Relaxed structures: amorphous SiO2/HfO2 with an oxide layer of 75% Gd and 25% Al

Each slab has the added oxide between SiO2 below and HfO2 above. Learned potentials melted, quenched and relaxed it. DFT then relaxed only its middle, for up to 12 steps.

A slab (Al2Gd6Hf24O108Si24), relaxed in r2SCAN:
164
Lattice="10.5 0 0 0 10.5 0 0 0 29" pbc="T T F"
O 4.816 9.271 5.358
O 5.303 1.534 5.484
O 2.946 6.941 5.581
O 7.318 10.379 5.569
O 1.127 8.597 5.672
O 5.71 4.229 5.785
Si 5.718 0.02 5.932
O 1.994 0.681 6.002
O 0.053 6.23 6.148
O 5.503 6.865 6.066
Si 4.252 7.87 6.074
O 3.381 3.003 6.332
O 7.854 5.862 6.284
Si 1.434 7.113 6.267
O 9.991 10.393 6.275
O 0.699 2.908 6.442
Si 5.011 2.874 6.366
Si 1.025 9.971 6.501
Si 8.499 0.38 6.581
O 8.59 2.023 6.559
Si 6.28 5.552 6.573
Si 2.096 2.129 6.758
Si 9.253 5.872 7.116
Si 9.8 2.844 7.289
O 3.852 8.416 7.541
O 5.594 0.103 7.555
O 9.397 4.352 7.655
O 5.571 2.79 7.911
O 1.685 7.072 7.887
O 1.512 9.627 8.031
O 8.112 10.235 8.024
O 6.005 5.307 8.174
O 2.183 1.842 8.362
O 9.069 6.907 8.38
Si 2.499 8.381 8.422
O 10.091 1.973 8.625
Si 6.66 10.375 8.737
Si 5.738 3.947 9.05
O 6.173 8.942 9.28
O 6.612 1.065 9.772
Si 2.478 1.61 9.991
O 6.942 3.513 10.002
O 4.567 4.401 10.042
O 2.699 8.234 9.998
Si 9.234 6.964 10.059
Si 10.171 1.891 10.233
O 3.816 0.761 10.542
O 0.254 7.308 10.475
O 1.025 1.037 10.558
O 8.228 8.137 10.607
O 2.559 3.059 10.727
Si 6.586 8.288 10.676
O 10.252 3.406 10.788
O 2.319 5.722 10.779
O 8.748 1.335 10.889
Si 7.223 2.152 10.894
O 8.797 5.601 10.936
O 5.913 6.909 11.011
Si 1.807 7.264 10.99
Si 3.274 4.459 11.054
O 6.088 9.523 11.73
Si 4.886 0.315 11.78
Si 9.307 4.254 11.786
O 6.057 1.569 12.016
O 7.914 3.388 12.114
Gd 6.201 5.162 12.136
O 4.023 4.607 12.48
O 2.02 7.831 12.457
Gd 8.081 0.122 12.908
O 4.042 10.267 13.024
O 10.067 4.592 13.139
O 8.479 8.62 13.538
O 9.479 1.222 13.879
O 5.824 6.336 13.856
Gd 2.443 9.089 14.111
O 1.605 5.754 14.397
Gd 3.721 5.658 14.495
Gd 6.19 8.4 14.46
Si 0.151 5.143 14.593
O 6.74 0.256 14.704
O 1.873 0.634 14.941
O 9.628 6.31 15.011
Al 9.289 8 14.993
O 4.07 8.286 15.441
O 0.259 8.967 15.56
Gd 10.279 0.989 15.659
O 0.274 3.882 15.665
O 4.255 4.11 15.733
O 4.256 1.366 15.886
O 7.804 8.3 15.927
Al 5.888 0.893 16.064
Si 2.764 1.036 16.188
O 2.055 2.168 17.125
O 6.342 2.166 17.231
O 2.606 10.289 17.333
O 9.38 2.303 17.449
O 5.886 10.141 17.399
O 2.358 7.666 17.527
Hf 4.242 3.695 17.573
O 5.896 7.595 17.584
O 9.444 10.179 17.569
Hf 0.584 3.698 17.674
O 2.407 4.737 17.664
O 6.029 4.721 17.694
O 9.323 4.818 17.692
O 9.456 7.622 17.682
Hf 4.161 8.653 17.691
Hf 0.609 8.698 17.795
Hf 7.678 8.666 17.85
Hf 7.724 3.56 17.995
O 4.166 2.027 18.884
Hf 5.932 0.897 19.058
Hf 2.393 0.976 19.109
Hf 9.43 0.988 19.083
Hf 2.398 6.192 19.083
Hf 5.888 6.181 19.105
Hf 9.439 6.207 19.146
O 0.695 2.108 19.211
O 4.129 7.298 19.248
O 7.648 7.272 19.348
O 7.663 2.094 19.389
O 0.696 7.324 19.353
O 0.785 10.049 19.422
O 0.637 4.814 19.512
O 4.197 4.802 19.505
O 4.187 10.033 19.461
O 7.614 10.066 19.478
O 7.672 4.781 19.612
O 2.426 0.7 21.175
O 5.922 0.696 21.177
O 9.427 0.695 21.181
O 2.428 5.95 21.183
O 5.924 5.946 21.186
O 9.423 5.946 21.186
O 2.421 3.423 21.378
O 5.922 3.422 21.377
O 9.427 3.419 21.377
O 2.422 8.674 21.381
O 5.925 8.669 21.376
O 9.423 8.67 21.372
Hf 0.674 4.534 21.67
Hf 4.173 4.536 21.671
Hf 7.676 4.535 21.668
Hf 0.672 9.786 21.662
Hf 4.175 9.784 21.663
Hf 7.673 9.785 21.663
Hf 2.423 1.947 22.763
Hf 5.922 1.948 22.761
Hf 9.424 1.949 22.764
Hf 2.423 7.2 22.767
Hf 5.925 7.197 22.768
Hf 9.424 7.202 22.765
O 0.681 0.653 23.136
O 4.175 0.653 23.135
O 7.667 0.657 23.133
O 0.68 5.906 23.139
O 4.174 5.903 23.145
O 7.676 5.905 23.141
O 0.672 3.094 23.196
O 4.17 3.094 23.191
O 7.675 3.096 23.188
O 0.669 8.347 23.19
O 4.175 8.343 23.189
O 7.675 8.347 23.189

A slab (Al2Gd6Hf24O108Si24), relaxed in r2SCAN:
164
Lattice="10.5 0 0 0 10.5 0 0 0 29" pbc="T T F"
O 3.835 1.949 5.303
O 5.42 7.312 5.302
O 4.566 9.791 5.385
O 7.179 9.641 5.463
O 4.214 4.76 5.55
O 2.009 0.063 5.737
O 2.869 7.014 5.841
O 0.617 8.298 5.794
O 9.753 10.49 5.795
Si 3.579 0.453 5.946
O 0.619 5.64 5.929
Si 5.799 8.831 5.868
Si 4.319 6.324 6.045
Si 3.627 3.347 6.149
O 7.817 1.751 6.152
Si 8.202 0.136 6.275
O 2.006 3.444 6.327
Si 0.658 9.84 6.291
O 9.778 3.491 6.437
Si 1.352 7.005 6.389
Si 0.667 4.243 6.759
Si 8.435 2.931 7.137
O 3.978 0.544 7.524
O 4.425 3.103 7.545
O 5.976 8.555 7.461
O 4.625 6.351 7.648
O 7.401 4.099 7.66
O 0.725 9.852 7.9
O 8.092 10.269 7.87
O 1.272 7.04 8.023
Si 4.677 1.736 8.383
O 0.771 4.534 8.358
O 8.822 2.155 8.504
Si 5.634 7.336 8.474
O 6.238 1.427 8.707
Si 7.788 0.97 8.918
O 6.863 6.361 8.924
Si 1.403 5.895 9.137
Si 7.327 4.806 9.177
Si 0.952 9.686 9.492
O 4.836 7.922 9.735
O 3.807 1.822 9.772
O 8.77 4.972 9.891
O 2.845 6.203 9.895
O 2.261 8.8 9.91
O 1.316 0.69 9.983
O 6.514 3.877 10.282
O 0.403 6.334 10.28
O 10.136 9.132 10.271
O 7.926 0.376 10.355
Si 3.365 7.703 10.401
Si 2.45 1.617 10.662
O 1.711 3.054 10.926
Si 9.608 5.764 11.008
O 8.922 7.098 11.65
Si 7.316 0.134 11.816
Si 9.61 8.631 11.766
Si 6.669 3.443 11.894
O 3.643 8.082 11.966
O 2.879 0.927 12.07
O 10.334 4.717 12.084
O 5.929 9.871 12.115
O 6.882 1.747 12.175
Si 1.25 3.848 12.261
O 8.521 9.7 12.395
O 5.182 3.559 12.609
O 7.765 4.303 12.635
O 2.425 4.844 12.686
O 0.354 8.54 12.731
Al 5.14 8.465 13.124
Gd 2.181 9.501 13.135
Gd 4.742 1.336 13.317
O 0.804 2.803 13.439
O 4.986 6.603 13.626
Hf 4.045 4.847 13.818
O 4.221 9.753 14.03
Gd 9.245 4.878 14.233
O 6.355 8.51 14.517
O 3.159 2.725 14.585
Si 1.585 2.245 14.822
O 1.424 0.567 14.942
O 6.067 1.318 15.144
O 8.046 6.499 15.054
O 0.214 6.38 15.181
O 2.023 8.255 15.191
O 2.864 5.575 15.322
O 5.491 4.654 15.398
O 8.355 3.37 15.5
Hf 6.107 6.731 15.49
Si 1.71 6.693 15.649
Hf 5.476 9.804 15.883
O 0.731 3.023 15.97
Al 1.161 9.614 16.045
Hf 6.518 2.97 16.113
O 3.989 0.388 16.508
O 4.693 7.921 16.508
O 10.127 8.936 16.486
Hf 9.167 7.117 16.733
O 9.63 5.23 17.178
Hf 9.591 3.112 17.253
O 1.847 6.54 17.318
O 7.084 6.602 17.381
O 6.751 9.766 17.391
Gd 3.389 4.412 17.536
O 2.009 9.555 17.629
O 7.703 2.436 17.696
O 5.378 3.452 17.804
O 2.646 2.425 17.982
O 10.443 1.4 18.178
Hf 3.289 7.826 18.204
Hf 3.402 0.592 18.32
O 4.434 6.175 18.675
O 9.67 7.619 18.689
O 4.364 9.254 18.992
O 10.116 3.773 19.097
Gd 0.268 9.545 19.089
O 5.094 1.121 19.223
Gd 0.416 5.893 19.219
Hf 6.352 6.175 19.2
Hf 6.498 2.546 19.309
Hf 6.288 9.793 19.289
Hf 1.152 2.536 19.385
O 2.163 4.363 19.671
O 1.97 7.805 19.734
O 7.161 4.438 19.799
O 7.032 7.927 19.816
O 1.986 0.712 19.864
O 7.514 0.826 19.862
O 0.82 9.604 21.45
O 6.071 9.599 21.447
O 0.824 2.595 21.455
O 6.069 2.611 21.454
O 0.827 6.098 21.456
O 6.072 6.101 21.454
O 8.597 2.605 21.649
O 3.351 6.102 21.65
O 8.602 6.099 21.643
O 3.348 9.604 21.642
O 3.348 2.605 21.653
O 8.594 9.6 21.653
Hf 2.232 0.853 21.936
Hf 7.485 0.853 21.935
Hf 2.235 4.353 21.941
Hf 7.481 4.353 21.939
Hf 7.484 7.848 21.935
Hf 2.235 7.853 21.933
Hf 4.819 2.604 23.04
Hf 10.069 2.6 23.037
Hf 4.82 6.104 23.039
Hf 10.068 6.099 23.037
Hf 4.818 9.602 23.03
Hf 10.071 9.6 23.035
O 0.862 0.848 23.409
O 6.111 0.854 23.402
O 0.862 4.348 23.411
O 6.112 4.356 23.414
O 0.862 7.855 23.403
O 6.112 7.853 23.406
O 3.671 0.851 23.461
O 8.922 0.854 23.463
O 3.671 4.356 23.471
O 8.921 4.353 23.465
O 8.922 7.846 23.463
O 3.671 7.857 23.46

A slab (Al2Gd6Hf24O108Si24), relaxed in r2SCAN:
164
Lattice="10.5 0 0 0 10.5 0 0 0 29" pbc="T T F"
O 3.696 0.195 5.183
O 1.957 2.213 5.221
O 0.95 10.071 5.27
O 6.264 9.827 5.383
Si 2.177 0.62 5.643
O 9.173 5.46 5.647
O 7.103 7.134 5.556
O 8.821 9.131 5.566
O 6.562 4.452 5.651
O 1.336 4.87 5.737
O 0.394 7.495 5.898
Si 5.102 0.3 6.039
O 3.919 3.954 5.995
Si 7.304 8.705 6.011
Si 2.313 3.588 6.087
Si 7.601 5.665 6.093
Si 10.387 9.056 6.054
O 5.554 1.892 6.159
Si 0.138 5.901 6.247
Si 5.445 3.518 6.453
O 2.238 0.575 7.251
O 4.855 10.169 7.524
O 2.057 3.175 7.634
O 6.982 8.707 7.624
O 10.259 9.547 7.596
O 7.612 5.646 7.716
O 0.058 5.784 7.862
O 5.776 3.847 8.043
Si 1.889 1.726 8.319
O 4.657 7.613 8.429
Si 5.565 8.991 8.389
O 0.335 1.472 8.715
Si 6.919 4.729 8.847
O 2.563 5.979 8.9
Si 10.296 10.442 8.925
Si 0.948 5.842 9.19
O 8.748 0.014 9.519
Si 3.665 6.965 9.598
O 2.757 1.752 9.693
O 7.723 3.683 9.815
O 6.386 5.831 9.84
O 6.113 9.627 9.791
O 0.521 4.487 9.934
O 0.731 9.786 10.047
O 0.57 7.147 10.079
O 2.918 8.322 10.094
Si 7.664 9.616 10.298
O 8.184 8.06 10.48
Si 1.39 8.44 10.603
O 4.169 6.197 10.998
Si 2.547 2.15 11.263
Si 7.834 3.394 11.412
Al 5.88 5.948 11.424
Si 0.329 4.006 11.463
O 0.981 2.523 11.553
O 3.404 3.421 11.809
O 7.371 1.982 11.921
O 9.291 3.882 11.913
O 7.541 9.742 12
O 2.891 0.84 12.147
Si 7.89 8.078 12.101
O 1.424 8.521 12.196
O 6.834 4.552 12.279
O 1.111 5.104 12.355
O 6.494 7.266 12.413
Hf 2.969 5.038 12.918
O 9.12 7.717 12.995
O 3.309 7.006 13.445
Si 2.266 8.253 13.541
Si 3.242 0.591 13.711
Gd 6.837 0.787 13.718
O 3.303 9.468 13.844
O 4.94 4.812 13.879
O 4.672 1.288 14.048
Si 6.539 4.444 13.982
Al 10.004 7.53 14.455
O 6.913 3.034 14.65
Gd 5.318 7.345 14.576
O 1.144 8.004 14.637
O 2.151 1.307 14.71
O 2.448 4.47 14.725
O 7.109 5.71 14.846
O 6.408 9.221 14.841
O 10.012 5.884 15.1
Gd 3.987 3.05 15.418
O 8.105 0.567 15.581
O 8.867 8.11 15.697
Hf 8.477 6.144 16.377
O 4.394 7.84 16.373
O 3.543 10.467 16.403
Gd 1.054 4.97 16.455
Hf 7.515 9.375 16.514
Hf 1.713 0.786 16.654
O 0.749 9.6 16.76
Gd 8.336 2.293 16.858
O 2.189 2.942 16.98
O 5.028 4.088 16.96
O 9.172 4.402 17.189
Si 4.21 9.206 17.162
O 7.071 7.318 17.386
O 2.156 6.547 17.552
O 10.328 1.545 17.658
O 5.71 9.715 17.698
O 9.948 6.814 17.79
O 6.451 1.973 17.912
Hf 0.931 8.17 18.07
O 3.048 8.802 18.33
O 8.182 10.258 18.429
O 2.642 0.973 18.55
Hf 5.594 3.604 18.715
Hf 2.283 2.932 18.997
O 1.163 4.594 18.997
O 7.029 4.979 19.009
Hf 6.492 6.852 19.243
O 3.746 4.308 19.327
Hf 6.309 0.561 19.415
Hf 9.82 0.685 19.432
Hf 2.805 6.087 19.399
Gd 9.605 5.417 19.461
O 0.738 9.687 19.517
O 4.876 2.076 19.942
O 4.567 7.015 19.891
Hf 2.87 10.057 19.897
O 8.127 1.786 20.009
O 1.182 7.151 19.984
O 8.184 7.263 20.034
O 0.868 2.038 20.091
O 4.779 9.901 20.065
O 2.84 0.712 21.627
O 6.345 0.712 21.627
O 9.844 0.711 21.628
O 2.848 5.962 21.627
O 6.35 5.962 21.624
O 9.845 5.961 21.626
O 2.849 3.239 21.827
O 6.351 3.24 21.824
O 9.848 3.24 21.825
O 2.848 8.491 21.822
O 6.346 8.49 21.819
O 9.848 8.489 21.822
Hf 1.097 2.128 22.113
Hf 4.6 2.129 22.112
Hf 8.098 2.127 22.113
Hf 1.098 7.378 22.109
Hf 4.597 7.378 22.107
Hf 8.097 7.378 22.106
Hf 2.849 4.713 23.214
Hf 6.351 4.717 23.212
Hf 9.848 4.713 23.213
Hf 2.846 9.965 23.212
Hf 6.346 9.962 23.211
Hf 9.846 9.964 23.212
O 1.095 0.759 23.586
O 4.595 0.76 23.584
O 8.096 0.76 23.588
O 1.097 3.567 23.641
O 4.601 3.57 23.638
O 8.099 3.571 23.638
O 1.099 6.009 23.582
O 4.6 6.01 23.581
O 8.098 6.013 23.584
O 1.097 8.818 23.634
O 4.598 8.818 23.635
O 8.095 8.819 23.631

A slab (Al2Gd6Hf24O108Si24), relaxed in r2SCAN:
164
Lattice="10.5 0 0 0 10.5 0 0 0 29" pbc="T T F"
O 8.274 3.358 5.135
O 6.327 1.685 5.216
O 5.627 4.313 5.45
O 10.084 5.055 5.544
O 4.597 10.316 5.576
O 1.891 0.118 5.675
Si 6.782 3.162 5.707
O 0.167 2.249 5.849
Si 9.652 3.538 5.991
O 1.067 7.062 5.997
O 9.02 7.674 6.016
O 9.786 10.264 5.976
Si 5.993 0.391 6.144
O 7.184 9.766 6.078
O 3.271 8.268 6.216
O 3.303 5.57 6.291
Si 3.222 9.884 6.296
Si 0.534 0.724 6.378
Si 10.114 6.482 6.354
Si 8.67 9.215 6.507
Si 4.653 4.762 6.716
Si 2.508 6.942 6.708
O 6.888 3.154 7.335
O 4.352 3.371 7.552
O 9.363 3.619 7.574
O 5.704 0.952 7.668
O 5.41 5.811 7.682
O 3.261 10.345 7.848
O 9.987 6.098 7.946
O 0.81 0.624 8.008
Si 5.638 2.513 8.141
O 8.748 9.251 8.128
O 2.224 7.022 8.301
Si 9.175 4.836 8.613
O 6.569 7.898 8.626
Si 2.168 0.381 8.898
O 7.698 5.417 8.877
Si 6.348 6.304 8.882
Si 7.667 8.898 9.278
O 2.676 1.906 9.402
O 3.008 4.721 9.512
O 5.869 2.836 9.68
Si 2.413 6.263 9.731
O 6.94 10.213 9.886
O 9.76 4.335 10.015
O 2.011 9.951 10.201
Si 2.821 3.268 10.265
O 5.657 6.011 10.333
O 3.42 7.235 10.555
O 8.268 8.114 10.586
O 1.08 6.051 10.656
Si 0.363 4.656 11.131
O 8.785 1.105 11.177
O 1.53 3.527 11.206
Si 7.344 0.453 11.279
Si 5.676 2.859 11.286
Si 4.796 6.953 11.35
O 4.011 3.024 11.413
O 5.791 8.184 11.67
O 6.129 1.386 11.79
Si 2.198 10.283 11.799
Si 7.399 8.192 11.997
O 1.282 1.095 12.157
O 6.387 3.95 12.182
O 3.613 0.144 12.416
O 7.624 9.765 12.473
O 10.158 4.558 12.582
Gd 9.873 0.262 12.807
O 4.356 6.354 12.797
O 1.451 9.154 12.764
O 7.883 7.083 13.008
Gd 3.001 2.075 13.467
O 9.61 2.091 13.727
Gd 7.354 5.095 13.692
Si 10.279 3.521 13.893
O 1.305 3.389 14.43
Si 4.209 6.821 14.372
Al 2.206 9.285 14.36
O 3.765 8.413 14.607
O 9.224 4.34 14.837
O 5.745 6.533 14.929
O 2.581 0.437 15.012
O 4.027 3.087 15.184
O 3.112 6.005 15.161
O 0.85 9.168 15.538
O 6.789 4.143 15.767
O 5.729 0.881 16.037
Gd 2.363 4.341 16.275
Hf 5.486 2.757 16.41
Al 9.296 4.789 16.511
Gd 4.618 9.65 16.507
Hf 1.307 0.558 16.615
O 0.414 5.4 16.597
O 10.042 1.516 16.72
O 8.32 6.239 16.742
Hf 6.334 5.948 16.779
Gd 0.112 7.555 16.921
O 2.305 2.194 17.345
O 5.313 7.596 17.413
O 4.919 4.618 17.493
O 2.622 9.851 17.581
O 9.171 8.881 17.776
O 8.886 3.862 18.009
Hf 9.515 1.948 18.535
O 5.442 2.325 18.514
O 2.037 4.439 18.63
O 1.706 7.569 18.567
O 5.382 9.816 18.7
O 0.725 0.707 18.865
O 6.738 5.931 19.054
O 8.139 0.77 19.235
Hf 2.037 2.474 19.296
Hf 5.314 7.739 19.38
Hf 5.263 4.353 19.477
Hf 8.771 9.416 19.534
Hf 1.957 9.525 19.465
Hf 8.555 5.047 19.634
O 10.293 5.939 19.705
Hf 1.857 5.994 19.741
O 4.069 6.066 19.719
O 3.23 0.785 19.803
Hf 5.168 0.853 19.797
O 0.116 2.976 20.007
O 7.132 8.407 20.135
O 3.707 3.273 20.206
O 7.13 3.604 20.169
O 3.612 8.578 20.182
O 0.121 8.87 20.183
O 1.864 4.693 21.737
O 5.366 4.698 21.738
O 8.857 4.698 21.739
O 1.864 9.942 21.732
O 5.365 9.946 21.733
O 8.856 9.947 21.733
O 1.867 2.167 21.927
O 5.369 2.169 21.933
O 8.867 2.171 21.931
O 1.867 7.416 21.929
O 5.367 7.419 21.933
O 8.866 7.419 21.931
Hf 0.117 3.282 22.219
Hf 3.617 3.283 22.219
Hf 7.117 3.287 22.222
Hf 0.117 8.531 22.215
Hf 3.619 8.531 22.216
Hf 7.116 8.536 22.219
Hf 1.867 0.695 23.315
Hf 5.368 0.696 23.319
Hf 8.866 0.697 23.317
Hf 1.867 5.946 23.319
Hf 5.368 5.947 23.323
Hf 8.865 5.948 23.322
O 0.118 1.842 23.744
O 3.616 1.842 23.745
O 7.118 1.844 23.745
O 0.116 4.652 23.69
O 3.617 4.651 23.692
O 7.115 4.654 23.7
O 0.118 7.094 23.745
O 3.616 7.094 23.746
O 7.118 7.095 23.747
O 0.115 9.901 23.685
O 3.616 9.901 23.687
O 7.115 9.903 23.695

A slab (Al2Gd6Hf24O108Si24), relaxed in r2SCAN:
164
Lattice="10.5 0 0 0 10.5 0 0 0 30" pbc="T T F"
O 10.432 10.447 5.469
O 2.629 0.649 5.57
O 0.204 5.222 5.567
O 7.85 9.579 5.593
O 0.784 2.546 5.748
O 2.8 4.302 5.687
O 5.471 4.987 5.799
O 8.093 5.905 5.758
O 9.876 7.841 5.921
O 6.049 7.687 5.952
O 5.212 10.276 5.966
Si 1.084 0.961 6.051
Si 1.238 4.073 6.148
Si 9.383 9.387 6.162
O 4.524 2.376 6.282
Si 6.55 6.152 6.265
Si 9.622 6.257 6.268
Si 4.026 0.804 6.439
Si 4.257 4.004 6.382
Si 6.425 9.243 6.35
O 1.032 0.646 7.638
O 1.184 4.244 7.76
O 9.28 9.691 7.768
O 4.113 4.438 7.939
O 6.723 6.075 7.86
O 9.85 6.064 7.886
O 3.598 0.367 7.972
O 6.734 9.429 7.952
Si 8.024 10.09 8.716
Si 2.177 0.593 8.761
O 7.815 1.216 8.806
Si 0.467 5.274 8.78
O 4.771 8.003 8.933
O 5.628 2.714 9.086
Si 5.953 6.818 9.208
Si 4.742 4.074 9.377
O 2.029 1.897 9.641
Si 6.397 1.434 9.696
O 1.361 6.239 9.736
O 10.206 4.245 9.822
O 2.682 9.816 9.765
O 5.376 0.129 9.916
O 5.357 5.465 9.901
Si 4.292 9.3 9.893
O 8.254 9.605 10.226
O 6.894 7.501 10.319
O 3.635 3.71 10.514
Si 2.657 2.536 10.982
O 6.908 1.911 11.146
Si 10.443 3.991 11.392
Si 1.388 6.53 11.363
O 4.388 8.607 11.36
Si 7.556 8.62 11.352
O 1.27 3.044 11.73
O 0.882 7.993 11.796
O 2.918 6.447 11.935
O 9.24 3.114 12.048
O 0.397 5.404 12.043
O 3.28 1.526 12.054
Si 7.576 3.032 12.113
O 7.014 4.509 12.064
O 8.536 7.849 12.364
O 6.669 9.528 12.432
Si 3.84 7.671 12.567
Si 1.232 8.692 13.237
O 0.584 10.137 13.35
Gd 4.991 1.098 13.425
O 2.879 8.723 13.371
O 7.037 2.383 13.514
Gd 1.338 1.592 13.638
O 4.907 7.039 13.623
O 4.474 3.325 13.993
Gd 6.122 4.907 14.009
Gd 7.687 8.519 14.215
O 0.845 7.69 14.467
O 3.076 0.973 14.788
O 1.98 3.792 14.844
O 10.363 2.318 15.131
Si 3.542 3.897 15.19
O 5.421 9.149 15.345
O 8.397 10.281 15.284
Gd 8.212 1.986 15.352
O 6.854 6.642 15.371
O 4.133 5.361 15.572
O 5.862 1.211 15.796
Hf 4.774 7.245 15.93
O 6.617 3.822 15.959
Hf 0.385 3.931 16.177
O 9.149 4.827 16.218
O 9.342 7.584 16.289
Hf 0.938 7.341 16.365
Al 2.998 1.254 16.493
O 3.82 2.889 16.537
Si 5.557 10.268 16.508
O 2.929 8.005 16.675
Al 5.63 2.718 16.812
O 1.524 5.549 16.941
Hf 7.968 6.259 17.061
O 4.109 0.074 17.224
Gd 8.991 9.719 17.336
O 8.21 1.55 17.46
O 1.731 0.67 17.576
O 5.862 7.137 17.624
O 6.624 9.789 17.599
O 0.979 3.15 17.841
O 0.672 8.483 18.072
Hf 2.652 9.396 18.348
O 5.888 2.511 18.521
O 8.309 7.896 18.617
O 7.334 5.131 18.811
O 10.066 5.633 18.783
O 3.946 4.749 18.893
Hf 1.992 4.794 18.899
O 9.646 0.285 19.213
Hf 6.221 8.517 19.209
O 4.31 8.819 19.154
Hf 0.757 1.496 19.327
Hf 7.891 1.562 19.348
Hf 5.749 4.216 19.608
O 9.619 2.742 19.701
Hf 10.175 7.415 19.672
O 1.663 6.545 19.942
O 1.959 3.093 20.046
O 1.866 10.273 20.005
O 7.1 10.265 20.031
Hf 8.927 4.555 20.124
O 7.295 3.163 20.52
O 8.737 6.578 20.769
O 5.937 8.204 21.329
O 5.713 5.161 21.5
O 0.35 4.822 21.557
O 0.433 8.24 21.596
O 0.537 1.323 21.687
O 3.023 8.395 21.744
O 5.835 1.43 21.801
O 3.1 4.934 21.803
O 3.04 1.277 21.89
Hf 2.2 3.141 22.031
Hf 1.994 6.596 22.05
Hf 7.027 10.09 22.037
O 8.295 4.634 22.093
Hf 1.912 10.092 22.114
Hf 7.236 6.46 22.221
O 8.271 8.486 22.264
O 8.346 1.002 22.689
Hf 7.147 2.939 23.179
Hf 4.51 8.368 23.158
Hf 9.874 4.82 23.277
Hf 4.63 5.069 23.312
Hf 9.932 8.161 23.315
Hf 4.562 1.182 23.411
Hf 10.107 1.482 23.41
O 3.786 3.146 23.482
O 0.871 3.145 23.557
O 0.68 6.572 23.619
O 3.367 6.686 23.648
O 5.859 6.898 23.595
O 5.805 9.905 23.607
O 8.74 6.512 23.738
O 3.256 10.029 23.72
O 0.278 10.056 23.763
O 8.958 3.092 24.119
O 6.318 4.425 24.099
O 6.088 1.872 24.419

A slab (Al2Gd6Hf24O108Si24), relaxed in r2SCAN:
164
Lattice="10.5 0 0 0 10.5 0 0 0 29" pbc="T T F"
O 8.019 7.15 5.101
O 6.321 9.27 5.206
O 5.318 6.712 5.352
O 4.869 4.063 5.493
O 8.17 0.663 5.556
O 5.598 1.404 5.728
O 0.346 6.641 5.748
Si 6.573 7.713 5.678
O 3.066 2.214 5.906
Si 6.651 0.181 5.993
O 2.818 5.676 5.999
O 0.367 1.914 6.144
Si 4.449 5.534 6.093
Si 9.285 6.987 6.139
Si 4.62 2.615 6.226
O 8.524 3.012 6.325
Si 9.27 1.555 6.421
O 1.88 10.378 6.471
Si 1.857 1.486 6.703
Si 1.638 6.504 6.75
O 9.398 8.479 6.791
O 8.886 5.684 7.021
O 2.342 7.92 7.069
O 6.735 7.722 7.298
Si 8.494 4.187 7.438
O 6.513 10.289 7.591
O 9.37 0.597 7.744
O 4.791 5.529 7.688
Si 1.972 9.331 7.704
O 4.869 2.918 7.827
Si 9.541 9.507 8.047
O 7.057 4.287 8.138
O 1.124 5.967 8.216
O 2.27 1.735 8.291
Si 6.81 8.898 8.408
O 9.59 3.572 8.466
Si 5.484 4.293 8.483
O 0.569 9.319 8.541
O 3.149 9.835 8.696
O 8.373 8.979 9.037
Si 2.921 0.772 9.403
Si 1.119 6.026 9.819
O 6.003 8.622 9.789
O 4.14 1.579 10.149
Si 9.478 4.034 10.077
O 5.43 4.52 10.071
O 10.011 5.583 10.115
O 2.015 4.801 10.409
O 1.17 7.402 10.558
O 7.992 4.207 10.716
O 2.078 0.603 10.808
O 0.035 3.197 10.99
Si 6.568 4.907 11.176
O 6.678 6.559 11.299
Gd 9.538 7.571 11.36
Si 6.375 8.223 11.367
Si 3.254 1.501 11.552
Si 1.419 3.872 11.607
O 7.754 8.841 11.9
O 2.562 2.843 12.09
O 5.189 8.761 12.355
O 0.014 9.078 12.412
O 4.158 0.774 12.626
O 6.131 4.248 12.559
O 1.062 4.771 12.875
Si 4.346 9.813 13.291
O 9.473 6.375 13.354
Al 1.255 8.76 13.561
O 2.929 9.197 13.625
Si 0.379 5.758 13.948
Gd 8.896 9.796 13.915
Si 5.985 4.066 14.168
O 8.573 1.303 14.27
O 1.315 7.051 14.254
O 5.433 2.55 14.459
O 4.935 5.139 14.714
O 5.191 10.312 14.662
O 7.424 4.335 14.883
O 0.424 9.504 14.944
O 7.568 8.51 15.148
O 10.486 4.828 15.266
Gd 8.324 6.49 15.441
Si 5.2 1.323 15.483
Gd 8.582 2.649 15.769
O 3.728 7.605 16.044
O 3.807 1.286 16.304
O 2.666 4.594 16.301
Hf 4.23 5.721 16.43
Gd 1.523 8.292 16.38
Gd 5.674 8.698 16.382
O 6.486 1.354 16.507
Al 1.047 4.011 16.499
O 6.417 6.577 16.577
O 0.216 2.432 16.736
O 9.956 7.243 16.764
O 1.566 10.166 18.042
O 8.424 2.529 18.139
O 0.775 4.742 18.099
O 5.171 4.85 18.117
Hf 3.291 0.923 18.234
O 5.12 10.171 18.161
O 8.599 0.066 18.272
O 8.431 5.435 18.328
O 1.566 7.443 18.431
O 4.95 7.545 18.406
Hf 10.327 1.364 18.495
Hf 10.306 6.492 18.548
Hf 6.728 1.268 18.614
Hf 6.556 6.354 18.576
O 1.891 2.234 18.867
O 4.765 2.158 18.862
O 7.124 8.021 19.56
Hf 1.385 3.918 19.842
Hf 5.047 3.858 19.845
Hf 8.497 3.905 19.752
O 10.077 8.031 19.845
Hf 4.903 8.948 19.835
Hf 1.593 8.954 19.817
Hf 8.578 9.353 19.874
O 6.847 2.748 20.024
O 10.156 2.722 19.952
O 3.298 10.487 20.123
O 10.365 0.051 20.238
O 3.221 4.681 20.227
O 6.764 0.015 20.268
O 6.659 5.221 20.297
O 10.248 5.243 20.331
O 3.244 8.024 20.34
O 1.502 4.068 21.936
O 4.998 4.069 21.939
O 8.507 4.072 21.938
O 1.498 9.319 21.931
O 5.007 9.32 21.932
O 8.502 9.321 21.931
O 1.506 1.347 22.119
O 5.001 1.348 22.124
O 8.503 1.347 22.125
O 1.503 6.593 22.129
O 5.002 6.595 22.127
O 8.501 6.596 22.127
Hf 3.252 0.229 22.41
Hf 6.752 0.23 22.413
Hf 10.254 0.228 22.411
Hf 3.252 5.476 22.421
Hf 6.751 5.479 22.418
Hf 10.252 5.477 22.421
Hf 1.505 2.812 23.517
Hf 5.002 2.812 23.519
Hf 8.505 2.812 23.518
Hf 1.502 8.063 23.516
Hf 5.003 8.064 23.515
Hf 8.502 8.067 23.516
O 3.252 1.659 23.945
O 6.752 1.666 23.941
O 10.256 1.663 23.938
O 3.248 4.103 23.895
O 6.753 4.106 23.889
O 10.257 4.105 23.895
O 3.255 6.913 23.947
O 6.751 6.916 23.945
O 10.251 6.915 23.944
O 3.25 9.353 23.878
O 6.754 9.359 23.887
O 10.252 9.357 23.886
